Relaxed structures: R-3m KHoS2(10-14) on Pm-3m SrTiO3(110)

2 cells of KHoS2(10-14) on 3 of SrTiO3(110), with [1-210] along [001]; the film is strained by −2.4% and −3.9% in the plane and +1.5% along its normal. The learned potential PET-MAD placed the film on the substrate, for up to three pairs of terminations. DFT then relaxed up to 6 Å on each side of the interface, with the rest of the substrate held and the rest of the film rigid, and the same atoms of each slab alone.

The strained slab of R-3m KHoS2(10-14) alone (14 Ho, 14 K and 28 S atoms), relaxed in r2SCAN+rVV10:
56
Lattice="3.902 0 0 0 16.5547 0 0 0 32" pbc="T T F"
K 1.958 7.063 6.816
K 1.959 15.341 6.814
S 0.006 4.702 6.862
S 0.007 12.979 6.862
S 0.006 1.107 7.309
Ho 1.957 2.989 7.325
S 0.007 9.385 7.309
Ho 1.958 11.267 7.325
S 1.957 2.935 9.944
S 1.958 11.212 9.944
K 0.007 5.252 10.041
K 0.007 13.529 10.043
Ho 0.006 1.051 10.063
Ho 0.006 9.329 10.063
S 1.958 7.516 10.275
S 1.958 15.794 10.275
S 0.007 1.16 12.813
S 0.007 9.438 12.813
K 1.957 3.429 13.037
Ho 1.957 7.567 13.037
K 1.957 11.706 13.037
Ho 1.957 15.845 13.037
S 0.005 5.695 13.265
S 0.005 13.973 13.265
S 1.958 7.654 15.78
S 1.958 15.931 15.78
K 0.006 1.644 16.005
Ho 0.006 5.783 16.005
K 0.006 9.922 16.005
Ho 0.006 14.06 16.005
S 1.956 3.911 16.232
S 1.956 12.188 16.232
S 0.007 5.869 18.748
S 0.007 14.147 18.748
Ho 1.957 3.999 18.972
K 1.957 8.137 18.972
Ho 1.957 12.276 18.972
K 1.957 16.415 18.972
S 0.005 2.127 19.199
S 0.005 10.404 19.199
S 1.958 4.05 21.752
S 1.958 12.328 21.752
Ho 0.006 2.222 21.968
K 0.008 6.302 21.99
Ho 0.006 10.5 21.968
K 0.008 14.579 21.99
S 1.956 0.328 22.072
S 1.956 8.605 22.072
Ho 1.957 0.26 24.727
S 0.007 2.16 24.738
Ho 1.957 8.537 24.727
S 0.007 10.438 24.738
K 1.961 4.472 25.209
S 0.007 6.812 25.167
K 1.961 12.749 25.209
S 0.007 15.089 25.167
